Relaxed structures from a DFT study of interstitial N at the 1/2⟨111⟩ 71° mixed dislocation in Mo (Im-3m)

They can include metastable forms and reference structures, such as a clean host or a free molecule. Learned potentials proposed many of the starting structures, and made any amorphous part.

The defect in the dipole's cell (Mo609N), relaxed in PBEsol with the first 408 atoms held:
610
Lattice="37.2058 0 -0.4518 1.2365 31.0146 0.4354 0 0 8.1315" pbc="T T T"
Mo 36.503 13.11 -0.17
Mo 36.82 4.25 -0.085
Mo 21.181 4.267 -0.144
Mo 25.13 6.333 -0.12
Mo 32.86 6.316 -0.112
Mo 17.371 6.608 -0.111
Mo 28.992 8.49 -0.117
Mo 36.648 8.634 -0.127
Mo 21.357 8.67 -0.1
Mo 32.789 10.741 -0.128
Mo 25.204 10.775 -0.101
Mo 28.992 12.929 -0.115
Mo 21.506 13.174 -0.055
Mo 25.257 15.262 -0.067
Mo 13.905 9.036 0.001
Mo 17.725 11.089 -0.047
Mo 14.124 13.567 0.037
Mo 17.855 15.637 0.018
Mo 21.602 17.72 0.013
Mo 10.41 11.468 0.111
Mo 10.399 15.875 0.106
Mo 6.924 9.01 0.228
Mo 6.688 13.537 0.182
Mo 2.95 15.581 0.2
Mo 3.434 6.584 0.337
Mo 3.089 11.046 0.273
Mo 3.693 2.279 0.429
Mo 7.634 4.643 0.438
Mo 7.77 0.3 0.521
Mo 15.705 0.194 0.643
Mo 11.747 2.535 0.604
Mo 19.779 2.158 0.719
Mo 15.888 4.507 0.737
Mo 11.963 6.821 0.708
Mo 23.794 4.17 0.767
Mo 27.705 6.286 0.785
Mo 35.445 6.386 0.794
Mo 19.969 6.503 0.786
Mo 31.546 8.502 0.784
Mo 23.896 8.584 0.795
Mo 16.336 8.886 0.841
Mo 27.727 10.72 0.792
Mo 35.31 10.815 0.764
Mo 20.198 10.967 0.831
Mo 31.505 12.939 0.774
Mo 23.987 13.062 0.827
Mo 16.582 13.432 0.902
Mo 20.321 15.509 0.894
Mo 5.072 28.987 0.946
Mo 9.275 9.206 1.041
Mo 12.848 11.391 0.952
Mo 9.16 13.642 1.036
Mo 12.898 15.846 0.98
Mo 16.654 17.957 0.961
Mo 9.136 18.08 1.014
Mo 20.443 20.052 0.958
Mo 5.331 20.204 1.024
Mo 12.914 20.298 0.997
Mo 16.745 22.435 0.993
Mo 9.094 22.517 1.004
Mo 5.196 24.632 0.994
Mo 12.935 24.733 1.003
Mo 16.847 26.849 1.021
Mo 9.049 26.926 0.991
Mo 12.955 29.146 1.013
Mo 5.542 11.198 1.137
Mo 5.418 15.718 1.07
Mo 1.664 17.777 1.082
Mo 6.079 6.699 1.244
Mo 1.978 8.735 1.219
Mo 1.771 13.242 1.159
Mo 2.253 4.361 1.279
Mo 2.436 0.066 1.365
Mo 6.379 2.417 1.367
Mo 10.411 0.344 1.469
Mo 10.405 4.759 1.465
Mo 18.37 0.067 1.57
Mo 14.434 2.425 1.569
Mo 37.691 15.438 1.589
Mo 34.199 4.157 1.712
Mo 18.549 4.379 1.656
Mo 30.28 6.28 1.691
Mo 22.553 6.41 1.687
Mo 14.726 6.717 1.691
Mo 26.442 8.519 1.693
Mo 34.1 8.553 1.686
Mo 18.83 8.77 1.719
Mo 30.258 10.707 1.687
Mo 22.694 10.862 1.719
Mo 26.483 12.975 1.71
Mo 34.012 13.005 1.66
Mo 15.277 11.234 1.798
Mo 19.039 13.299 1.776
Mo 22.786 15.382 1.77
Mo 19.135 17.845 1.843
Mo 11.562 9.219 1.891
Mo 11.65 13.653 1.893
Mo 7.902 15.827 1.942
Mo 15.384 15.757 1.855
Mo 11.649 18.09 1.903
Mo 15.437 20.244 1.889
Mo 7.852 20.278 1.916
Mo 19.283 22.349 1.888
Mo 11.648 22.529 1.905
Mo 7.78 24.703 1.9
Mo 15.511 24.686 1.909
Mo 19.46 26.752 1.932
Mo 11.648 26.949 1.905
Mo 7.714 29.086 1.871
Mo 15.577 29.082 1.937
Mo 7.973 11.368 1.982
Mo 4.231 13.387 2.03
Mo 4.138 17.908 1.959
Mo 0.83 6.478 2.149
Mo 4.482 8.855 2.097
Mo 0.609 10.919 2.105
Mo 1.02 2.149 2.216
Mo 4.919 4.491 2.198
Mo 8.834 6.815 2.218
Mo 5.109 0.192 2.293
Mo 9.07 2.532 2.331
Mo 13.05 0.301 2.416
Mo 17.114 2.289 2.507
Mo 13.177 4.653 2.495
Mo 36.503 13.11 2.54
Mo 36.82 4.25 2.625
Mo 21.181 4.267 2.567
Mo 25.13 6.333 2.59
Mo 32.86 6.316 2.599
Mo 17.371 6.608 2.6
Mo 28.992 8.49 2.594
Mo 36.648 8.634 2.584
Mo 21.357 8.67 2.61
Mo 32.789 10.741 2.583
Mo 25.204 10.775 2.61
Mo 28.992 12.929 2.596
Mo 25.257 15.262 2.644
Mo 13.905 9.036 2.712
Mo 17.725 11.089 2.663
Mo 21.506 13.174 2.656
Mo 14.124 13.567 2.748
Mo 17.855 15.637 2.729
Mo 21.602 17.72 2.723
Mo 10.41 11.467 2.822
Mo 10.399 15.875 2.816
Mo 6.629 18.014 2.839
Mo 14.158 18.044 2.789
Mo 17.947 20.157 2.78
Mo 10.383 20.311 2.812
Mo 6.541 22.465 2.813
Mo 14.199 22.5 2.805
Mo 18.088 24.609 2.811
Mo 10.36 24.739 2.807
Mo 6.441 26.862 2.786
Mo 14.244 26.919 2.819
Mo 10.339 29.147 2.796
Mo 6.924 9.01 2.939
Mo 6.688 13.537 2.893
Mo 2.95 15.581 2.911
Mo 18.212 28.98 2.86
Mo 3.434 6.584 3.047
Mo 3.089 11.046 2.983
Mo 3.693 2.279 3.139
Mo 7.634 4.643 3.148
Mo 7.77 0.3 3.232
Mo 11.747 2.535 3.315
Mo 15.705 0.194 3.353
Mo 19.779 2.158 3.43
Mo 15.888 4.507 3.448
Mo 11.963 6.821 3.419
Mo 23.794 4.17 3.477
Mo 27.705 6.286 3.495
Mo 35.445 6.386 3.505
Mo 19.969 6.503 3.497
Mo 31.546 8.502 3.495
Mo 23.896 8.584 3.505
Mo 27.727 10.72 3.502
Mo 35.31 10.815 3.475
Mo 20.198 10.967 3.542
Mo 31.505 12.939 3.485
Mo 23.987 13.062 3.537
Mo 16.336 8.886 3.552
Mo 16.582 13.432 3.612
Mo 20.321 15.509 3.605
Mo 12.848 11.391 3.662
Mo 9.16 13.642 3.746
Mo 12.898 15.846 3.691
Mo 16.654 17.957 3.672
Mo 9.136 18.08 3.725
Mo 20.443 20.052 3.668
Mo 5.331 20.204 3.735
Mo 12.914 20.298 3.707
Mo 16.745 22.435 3.704
Mo 9.094 22.517 3.714
Mo 5.196 24.632 3.704
Mo 12.935 24.733 3.714
Mo 16.847 26.849 3.732
Mo 9.049 26.926 3.701
Mo 5.072 28.987 3.657
Mo 12.955 29.146 3.724
Mo 9.274 9.205 3.752
Mo 5.542 11.198 3.848
Mo 5.418 15.718 3.78
Mo 1.664 17.777 3.792
Mo 1.978 8.735 3.929
Mo 1.771 13.242 3.869
Mo 2.253 4.361 3.99
Mo 6.079 6.699 3.954
Mo 2.436 0.066 4.075
Mo 6.379 2.417 4.078
Mo 10.411 0.344 4.179
Mo 10.405 4.759 4.176
Mo 18.37 0.067 4.28
Mo 14.434 2.425 4.279
Mo 37.691 15.438 4.299
Mo 34.199 4.157 4.423
Mo 18.549 4.379 4.367
Mo 30.28 6.28 4.402
Mo 22.553 6.41 4.398
Mo 14.726 6.717 4.402
Mo 26.442 8.519 4.404
Mo 34.1 8.553 4.396
Mo 18.83 8.77 4.429
Mo 30.258 10.707 4.397
Mo 22.694 10.862 4.429
Mo 26.483 12.975 4.42
Mo 34.012 13.005 4.37
Mo 15.277 11.234 4.509
Mo 19.039 13.299 4.487
Mo 22.786 15.382 4.48
Mo 11.562 9.219 4.602
Mo 11.65 13.653 4.603
Mo 15.384 15.757 4.565
Mo 19.135 17.845 4.553
Mo 11.649 18.09 4.613
Mo 15.437 20.244 4.6
Mo 7.852 20.278 4.627
Mo 19.283 22.349 4.599
Mo 11.648 22.529 4.616
Mo 7.78 24.703 4.61
Mo 15.511 24.686 4.619
Mo 19.46 26.752 4.642
Mo 11.648 26.949 4.616
Mo 7.714 29.086 4.581
Mo 15.577 29.082 4.647
Mo 7.973 11.368 4.693
Mo 4.231 13.387 4.741
Mo 7.902 15.827 4.653
Mo 4.138 17.908 4.669
Mo 4.482 8.855 4.808
Mo 0.609 10.919 4.816
Mo 1.02 2.149 4.926
Mo 4.919 4.491 4.909
Mo 0.83 6.478 4.86
Mo 8.834 6.815 4.928
Mo 5.109 0.192 5.004
Mo 9.07 2.532 5.041
Mo 13.05 0.301 5.126
Mo 17.114 2.289 5.218
Mo 13.177 4.653 5.205
Mo 36.82 4.25 5.336
Mo 21.181 4.267 5.277
Mo 25.13 6.333 5.301
Mo 32.86 6.316 5.309
Mo 17.371 6.608 5.31
Mo 28.992 8.49 5.304
Mo 36.648 8.634 5.294
Mo 21.357 8.67 5.321
Mo 32.788 10.741 5.293
Mo 25.204 10.775 5.32
Mo 28.992 12.929 5.307
Mo 36.503 13.11 5.251
Mo 13.905 9.036 5.422
Mo 17.725 11.089 5.374
Mo 21.506 13.174 5.366
Mo 25.257 15.262 5.354
Mo 17.855 15.637 5.439
Mo 21.602 17.721 5.434
Mo 10.41 11.467 5.532
Mo 14.124 13.567 5.459
Mo 10.399 15.875 5.527
Mo 14.158 18.044 5.5
Mo 17.947 20.157 5.49
Mo 10.383 20.311 5.522
Mo 6.541 22.465 5.524
Mo 14.199 22.5 5.516
Mo 18.088 24.609 5.522
Mo 10.36 24.739 5.518
Mo 6.441 26.862 5.497
Mo 14.244 26.919 5.529
Mo 10.339 29.147 5.507
Mo 6.924 9.01 5.649
Mo 6.688 13.537 5.603
Mo 2.95 15.581 5.621
Mo 6.629 18.014 5.55
Mo 18.212 28.98 5.57
Mo 3.089 11.046 5.694
Mo 3.693 2.279 5.85
Mo 3.434 6.584 5.758
Mo 7.77 0.3 5.942
Mo 7.634 4.642 5.859
Mo 11.747 2.535 6.025
Mo 15.705 0.194 6.064
Mo 19.779 2.158 6.14
Mo 11.963 6.821 6.129
Mo 23.794 4.17 6.188
Mo 15.888 4.507 6.158
Mo 27.705 6.286 6.206
Mo 35.445 6.386 6.215
Mo 19.969 6.503 6.207
Mo 31.546 8.502 6.205
Mo 23.896 8.584 6.216
Mo 27.727 10.72 6.213
Mo 35.31 10.815 6.185
Mo 31.505 12.939 6.195
Mo 23.987 13.062 6.248
Mo 16.336 8.886 6.262
Mo 20.198 10.967 6.252
Mo 16.582 13.432 6.323
Mo 20.321 15.509 6.315
Mo 12.848 11.39 6.373
Mo 12.898 15.846 6.401
Mo 16.654 17.957 6.382
Mo 9.136 18.08 6.435
Mo 20.443 20.052 6.379
Mo 5.331 20.204 6.445
Mo 12.914 20.298 6.418
Mo 16.745 22.435 6.415
Mo 9.094 22.517 6.425
Mo 5.196 24.632 6.415
Mo 12.935 24.733 6.424
Mo 16.847 26.849 6.442
Mo 9.049 26.926 6.412
Mo 5.072 28.987 6.367
Mo 12.955 29.146 6.434
Mo 9.274 9.206 6.463
Mo 9.16 13.642 6.457
Mo 5.418 15.718 6.491
Mo 1.664 17.777 6.503
Mo 1.978 8.735 6.64
Mo 5.542 11.198 6.558
Mo 1.771 13.242 6.58
Mo 2.253 4.361 6.7
Mo 6.079 6.699 6.665
Mo 2.436 0.066 6.786
Mo 6.379 2.417 6.789
Mo 10.411 0.344 6.89
Mo 10.405 4.758 6.887
Mo 18.37 0.067 6.991
Mo 14.434 2.425 6.99
Mo 37.691 15.438 7.009
Mo 34.199 4.157 7.134
Mo 18.549 4.379 7.078
Mo 30.28 6.28 7.113
Mo 22.553 6.41 7.109
Mo 14.726 6.717 7.113
Mo 26.442 8.519 7.115
Mo 34.1 8.553 7.107
Mo 18.83 8.77 7.14
Mo 30.258 10.707 7.108
Mo 22.694 10.862 7.14
Mo 26.483 12.975 7.131
Mo 34.012 13.005 7.081
Mo 15.277 11.234 7.22
Mo 19.039 13.299 7.198
Mo 22.786 15.382 7.191
Mo 11.562 9.219 7.313
Mo 11.65 13.653 7.314
Mo 15.384 15.757 7.276
Mo 19.135 17.845 7.264
Mo 11.649 18.09 7.324
Mo 15.437 20.244 7.311
Mo 7.852 20.278 7.338
Mo 19.283 22.349 7.31
Mo 11.648 22.529 7.327
Mo 7.78 24.703 7.321
Mo 15.511 24.686 7.33
Mo 11.648 26.949 7.327
Mo 7.714 29.086 7.292
Mo 7.973 11.368 7.404
Mo 7.902 15.827 7.364
Mo 4.138 17.908 7.38
Mo 19.46 26.752 7.353
Mo 15.577 29.082 7.358
Mo 4.482 8.855 7.519
Mo 0.609 10.919 7.527
Mo 4.231 13.387 7.452
Mo 1.02 2.149 7.637
Mo 4.919 4.491 7.62
Mo 0.83 6.478 7.571
Mo 8.834 6.815 7.639
Mo 5.109 0.192 7.715
Mo 13.05 0.301 7.837
Mo 9.07 2.532 7.752
Mo 17.114 2.289 7.929
Mo 13.177 4.653 7.916
Mo 14.158 18.044 8.211
Mo 17.947 20.157 8.201
Mo 10.383 20.311 8.233
Mo 6.541 22.465 8.235
Mo 14.199 22.5 8.227
Mo 18.088 24.609 8.233
Mo 10.36 24.739 8.229
Mo 6.441 26.862 8.208
Mo 14.244 26.919 8.24
Mo 10.339 29.147 8.218
Mo 6.629 18.014 8.261
Mo 18.212 28.98 8.281
Mo 25.06 1.944 -0.157
Mo 32.738 15.188 -0.15
Mo 32.925 1.931 -0.086
Mo 28.993 4.071 -0.121
Mo 28.99 17.363 -0.098
Mo 25.364 19.788 -0.004
Mo 21.809 22.248 0.07
Mo 25.872 24.299 0.086
Mo 22.085 26.643 0.129
Mo 30.103 26.441 0.151
Mo 26.187 28.61 0.201
Mo 22.266 30.955 0.215
Mo 30.223 30.682 0.301
Mo 34.259 28.599 0.417
Mo 38.205 30.954 0.423
Mo 34.584 24.306 0.555
Mo 35.223 15.296 0.722
Mo 35.111 19.805 0.661
Mo 27.683 1.88 0.766
Mo 35.568 2.031 0.842
Mo 31.591 4.092 0.795
Mo 27.741 15.172 0.81
Mo 31.481 17.369 0.762
Mo 27.795 19.635 0.846
Mo 31.395 21.757 0.762
Mo 24.06 17.587 0.888
Mo 24.301 22.133 0.95
Mo 1.466 22.282 1.025
Mo 20.669 24.514 1.001
Mo 24.733 26.521 1.038
Mo 1.185 26.659 0.964
Mo 28.68 24.192 1.075
Mo 20.858 28.863 1.067
Mo 24.926 30.836 1.135
Mo 28.865 28.516 1.17
N 30.58 24.852 1.317
Mo 32.872 30.718 1.26
Mo 33.063 26.379 1.352
Mo 36.949 28.742 1.36
Mo 37.56 19.968 1.522
Mo 37.225 24.435 1.457
Mo 22.424 2.043 1.635
Mo 33.956 17.471 1.614
Mo 33.754 21.963 1.575
Mo 30.3 1.87 1.694
Mo 26.396 4.103 1.676
Mo 30.24 15.142 1.686
Mo 30.23 19.539 1.69
Mo 26.517 17.453 1.755
Mo 22.916 19.929 1.837
Mo 26.733 21.989 1.801
Mo 3.997 22.384 1.916
Mo 23.258 24.411 1.898
Mo 3.824 26.77 1.874
Mo 27.416 26.393 1.988
Mo 23.517 28.738 1.984
Mo 31.562 28.468 2.137
Mo 27.581 30.728 2.072
Mo 35.53 30.825 2.202
Mo 35.728 26.53 2.3
Mo 36.179 22.157 2.412
Mo 32.064 24.034 2.434
Mo 36.414 17.624 2.476
Mo 32.68 19.626 2.536
Mo 25.06 1.944 2.551
Mo 32.925 1.931 2.625
Mo 28.993 4.072 2.589
Mo 32.739 15.188 2.561
Mo 28.99 17.363 2.612
Mo 29.083 21.796 2.628
Mo 25.364 19.787 2.707
Mo 2.417 28.871 2.736
Mo 2.831 20.098 2.848
Mo 21.808 22.248 2.781
Mo 25.892 24.304 2.794
Mo 2.611 24.542 2.803
Mo 22.085 26.642 2.839
Mo 26.184 28.611 2.915
Mo 22.265 30.957 2.924
Mo 30.237 26.182 2.957
Mo 30.227 30.674 3.013
Mo 34.258 28.601 3.132
Mo 38.205 30.953 3.134
Mo 34.625 24.304 3.286
Mo 35.224 15.296 3.433
Mo 35.11 19.809 3.377
Mo 27.683 1.878 3.476
Mo 31.591 4.091 3.505
Mo 27.742 15.173 3.521
Mo 31.481 17.368 3.473
Mo 31.388 21.768 3.483
Mo 35.567 2.031 3.552
Mo 24.06 17.587 3.599
Mo 27.795 19.631 3.556
Mo 24.301 22.132 3.661
Mo 1.468 22.283 3.738
Mo 20.668 24.515 3.713
Mo 1.19 26.66 3.675
Mo 28.542 24.166 3.815
Mo 24.735 26.52 3.752
Mo 20.859 28.862 3.778
Mo 24.926 30.834 3.848
Mo 28.884 28.485 3.87
Mo 32.865 30.71 3.966
Mo 33.015 26.369 4.069
Mo 36.95 28.74 4.069
Mo 37.559 19.97 4.233
Mo 37.223 24.438 4.171
Mo 22.425 2.043 4.345
Mo 33.956 17.473 4.327
Mo 33.744 21.991 4.291
Mo 30.3 1.873 4.403
Mo 26.395 4.102 4.387
Mo 30.241 15.143 4.398
Mo 30.235 19.539 4.406
Mo 26.518 17.453 4.466
Mo 22.915 19.93 4.548
Mo 26.736 21.981 4.515
Mo 3.997 22.384 4.627
Mo 23.26 24.411 4.607
Mo 3.822 26.77 4.585
Mo 27.442 26.386 4.687
Mo 23.514 28.74 4.693
Mo 31.553 28.469 4.844
Mo 27.575 30.737 4.771
Mo 35.531 30.825 4.913
Mo 31.833 24.187 5.049
Mo 35.73 26.533 5.02
Mo 36.176 22.157 5.128
Mo 36.414 17.626 5.185
Mo 32.677 19.641 5.247
Mo 25.061 1.944 5.265
Mo 32.923 1.929 5.334
Mo 28.993 4.071 5.3
Mo 32.738 15.188 5.271
Mo 28.99 17.366 5.323
Mo 29.091 21.793 5.333
Mo 25.364 19.787 5.417
Mo 2.417 28.872 5.447
Mo 21.808 22.248 5.493
Mo 25.882 24.305 5.514
Mo 2.608 24.541 5.515
Mo 2.83 20.098 5.559
Mo 22.087 26.642 5.55
Mo 26.191 28.606 5.622
Mo 22.265 30.957 5.637
Mo 30.202 26.246 5.676
Mo 30.222 30.679 5.719
Mo 34.264 28.599 5.835
Mo 38.205 30.953 5.844
Mo 34.565 24.319 5.988
Mo 35.223 15.297 6.143
Mo 35.109 19.808 6.086
Mo 27.684 1.878 6.185
Mo 31.591 4.092 6.215
Mo 27.741 15.172 6.232
Mo 31.482 17.37 6.185
Mo 31.383 21.829 6.197
Mo 35.566 2.03 6.263
Mo 24.06 17.588 6.309
Mo 27.794 19.631 6.269
Mo 24.303 22.132 6.372
Mo 1.467 22.281 6.448
Mo 20.667 24.514 6.422
Mo 1.188 26.662 6.386
Mo 28.601 24.183 6.459
Mo 24.733 26.523 6.458
Mo 28.849 28.527 6.549
Mo 20.857 28.863 6.488
Mo 24.927 30.835 6.556
Mo 32.871 30.718 6.674
Mo 32.999 26.374 6.778
Mo 36.948 28.743 6.782
Mo 37.56 19.968 6.943
Mo 37.217 24.435 6.879
Mo 33.957 17.473 7.035
Mo 33.731 22.008 6.996
Mo 30.301 1.873 7.115
Mo 22.425 2.044 7.056
Mo 26.396 4.103 7.097
Mo 30.24 15.144 7.107
Mo 30.234 19.547 7.11
Mo 26.518 17.454 7.177
Mo 26.74 21.992 7.223
Mo 22.916 19.929 7.259
Mo 3.998 22.384 7.337
Mo 23.26 24.414 7.318
Mo 3.822 26.769 7.295
Mo 27.427 26.369 7.41
Mo 23.516 28.738 7.404
Mo 27.58 30.732 7.487
Mo 31.568 28.51 7.551
Mo 35.532 30.826 7.623
Mo 35.732 26.526 7.723
Mo 36.174 22.156 7.831
Mo 31.762 24.218 7.799
Mo 36.414 17.627 7.896
Mo 32.675 19.639 7.951
Mo 29.093 21.805 8.045
Mo 2.61 24.542 8.224
Mo 2.417 28.872 8.157
Mo 2.831 20.098 8.269

The defect in the perfect supercell (Mo216N), relaxed in PBEsol with the first 24 atoms held:
217
Lattice="20.444 0 -0.9035 11.4997 19.9182 0 0 0 8.1315" pbc="T T T"
Mo 11.5 11.066 0
Mo 15.333 13.279 0
Mo 19.166 15.492 0
Mo 10.222 8.853 0.904
Mo 25.555 13.279 0.904
Mo 21.722 15.492 0.904
Mo 8.944 11.066 1.807
Mo 20.444 17.705 1.807
Mo 11.5 11.066 2.711
Mo 15.333 13.279 2.711
Mo 19.166 15.492 2.711
Mo 10.222 8.853 3.614
Mo 25.555 13.279 3.614
Mo 21.722 15.492 3.614
Mo 8.944 11.066 4.518
Mo 20.444 17.705 4.518
Mo 11.5 11.066 5.421
Mo 15.333 13.279 5.421
Mo 19.166 15.492 5.421
Mo 10.222 8.853 6.325
Mo 25.555 13.279 6.325
Mo 21.722 15.492 6.325
Mo 8.944 11.066 7.228
Mo 20.444 17.705 7.228
Mo 19.02 1.956 -0.221
Mo 7.665 0 0
Mo 3.816 2.217 0.014
Mo 11.496 2.214 -0.005
Mo 7.668 4.425 0.006
Mo 15.338 4.427 -0.003
Mo 11.503 6.638 0
Mo 3.849 6.654 0.02
Mo 19.176 6.672 0.035
Mo 15.334 8.848 0.008
Mo 7.672 8.854 0.007
Mo 23.012 8.875 0.016
Mo 19.166 11.073 0.012
Mo 22.999 13.284 0.005
Mo 11.502 15.482 -0.011
Mo 26.827 15.482 -0.01
Mo 15.333 17.702 -0.009
Mo 22.994 17.704 -0.005
Mo 26.812 19.896 -0.026
Mo 2.553 0.004 0.9
Mo 10.217 0.002 0.901
Mo 6.384 2.213 0.91
Mo 14.045 2.21 0.892
Mo 21.671 2.242 0.905
N 19.804 3.32 0.904
Mo 10.224 4.427 0.904
Mo 17.94 4.397 0.903
Mo 2.576 4.451 0.935
Mo 6.396 6.642 0.915
Mo 14.058 6.638 0.906
Mo 21.759 6.701 0.928
Mo 17.886 8.864 0.916
Mo 6.394 11.068 0.908
Mo 14.055 11.065 0.905
Mo 21.725 11.081 0.916
Mo 10.223 13.274 0.898
Mo 17.886 13.281 0.906
Mo 14.057 15.49 0.898
Mo 10.213 17.676 0.877
Mo 17.887 17.706 0.902
Mo 25.544 17.696 0.891
Mo 29.351 19.857 0.88
Mo 5.108 0.002 1.805
Mo 8.942 2.213 1.807
Mo 16.59 2.189 1.776
Mo 5.121 4.429 1.819
Mo 12.782 4.427 1.801
Mo 8.949 6.638 1.81
Mo 16.612 6.637 1.811
Mo 5.122 8.862 1.82
Mo 12.779 8.851 1.808
Mo 20.453 8.882 1.834
Mo 16.609 11.068 1.813
Mo 24.284 11.076 1.817
Mo 12.78 13.277 1.805
Mo 20.443 13.284 1.813
Mo 8.941 15.477 1.795
Mo 16.611 15.493 1.806
Mo 24.272 15.49 1.803
Mo 12.78 17.695 1.795
Mo 28.097 17.683 1.791
Mo 24.27 19.916 1.796
Mo 20.59 4.683 2.028
Mo 19.177 2.236 2.647
Mo 7.663 0.001 2.711
Mo 3.827 2.213 2.714
Mo 11.498 2.215 2.705
Mo 7.67 4.426 2.716
Mo 15.351 4.423 2.697
Mo 11.501 6.64 2.711
Mo 3.854 6.662 2.737
Mo 7.672 8.854 2.716
Mo 15.333 8.857 2.72
Mo 23.016 8.882 2.735
Mo 19.164 11.076 2.722
Mo 7.667 13.274 2.706
Mo 23 13.284 2.715
Mo 11.5 15.484 2.699
Mo 26.825 15.481 2.696
Mo 15.332 17.711 2.703
Mo 22.994 17.704 2.704
Mo 11.489 19.887 2.676
Mo 26.816 19.904 2.691
Mo 19.161 6.695 2.756
Mo 2.543 0.013 3.601
Mo 10.218 0.001 3.611
Mo 6.391 2.214 3.621
Mo 14.054 2.212 3.598
Mo 10.223 4.425 3.614
Mo 17.892 4.446 3.627
Mo 6.399 6.643 3.625
Mo 14.06 6.639 3.613
Mo 17.884 8.863 3.633
Mo 6.393 11.068 3.619
Mo 14.055 11.063 3.615
Mo 21.724 11.081 3.63
Mo 10.223 13.273 3.608
Mo 17.887 13.283 3.618
Mo 14.058 15.492 3.608
Mo 10.217 17.684 3.595
Mo 17.889 17.706 3.612
Mo 25.545 17.698 3.6
Mo 29.38 19.905 3.576
Mo 2.607 4.45 3.659
Mo 21.771 6.727 3.697
Mo 5.108 0.004 4.514
Mo 1.29 2.228 4.529
Mo 8.941 2.214 4.518
Mo 16.609 2.199 4.476
Mo 5.123 4.427 4.535
Mo 12.782 4.428 4.51
Mo 8.949 6.639 4.521
Mo 16.612 6.642 4.532
Mo 5.123 8.863 4.533
Mo 12.778 8.851 4.52
Mo 20.45 8.876 4.548
Mo 16.611 11.066 4.525
Mo 24.284 11.076 4.529
Mo 12.779 13.278 4.515
Mo 20.442 13.285 4.523
Mo 8.942 15.479 4.503
Mo 16.609 15.494 4.516
Mo 24.273 15.489 4.513
Mo 12.775 17.702 4.498
Mo 28.09 17.672 4.484
Mo 24.267 19.916 4.504
Mo 31.933 19.912 4.476
Mo 20.458 4.45 4.59
Mo 19.152 2.19 5.348
Mo 7.664 0 5.422
Mo 3.835 2.215 5.433
Mo 11.499 2.212 5.414
Mo 7.667 4.428 5.428
Mo 15.331 4.425 5.41
Mo 11.502 6.64 5.421
Mo 15.334 8.847 5.43
Mo 7.672 8.854 5.427
Mo 19.164 11.077 5.434
Mo 7.666 13.274 5.416
Mo 23 13.284 5.426
Mo 11.502 15.481 5.409
Mo 26.826 15.482 5.41
Mo 15.332 17.711 5.412
Mo 22.994 17.704 5.416
Mo 26.815 19.903 5.392
Mo 23.001 4.44 5.463
Mo 19.177 6.647 5.463
Mo 3.85 6.655 5.45
Mo 23.02 8.886 5.455
Mo 29.339 19.831 6.242
Mo 2.554 -0.002 6.31
Mo 10.217 0.001 6.321
Mo 6.384 2.213 6.332
Mo 14.043 2.213 6.307
Mo 10.225 4.426 6.324
Mo 17.875 4.412 6.313
Mo 6.399 6.642 6.338
Mo 14.058 6.636 6.328
Mo 17.891 8.856 6.345
Mo 6.393 11.069 6.33
Mo 14.056 11.064 6.327
Mo 21.724 11.079 6.339
Mo 10.224 13.273 6.319
Mo 17.887 13.28 6.327
Mo 14.055 15.492 6.317
Mo 10.216 17.682 6.295
Mo 17.888 17.707 6.323
Mo 25.543 17.695 6.31
Mo 21.73 6.654 6.363
Mo 5.106 0.001 7.23
Mo 1.274 2.194 7.216
Mo 8.943 2.215 7.229
Mo 16.559 2.19 7.184
Mo 5.112 4.428 7.245
Mo 12.775 4.426 7.221
Mo 8.948 6.639 7.232
Mo 16.623 6.627 7.242
Mo 5.121 8.86 7.243
Mo 12.777 8.853 7.23
Mo 20.448 8.874 7.247
Mo 16.608 11.066 7.234
Mo 24.285 11.077 7.243
Mo 12.78 13.275 7.225
Mo 20.443 13.285 7.234
Mo 8.942 15.477 7.213
Mo 16.611 15.495 7.227
Mo 24.273 15.49 7.224
Mo 12.782 17.695 7.21
Mo 28.093 17.676 7.204
Mo 24.267 19.915 7.217
Mo 20.433 4.404 7.293
Mo 7.666 13.275 8.127
Mo 11.505 19.863 8.086
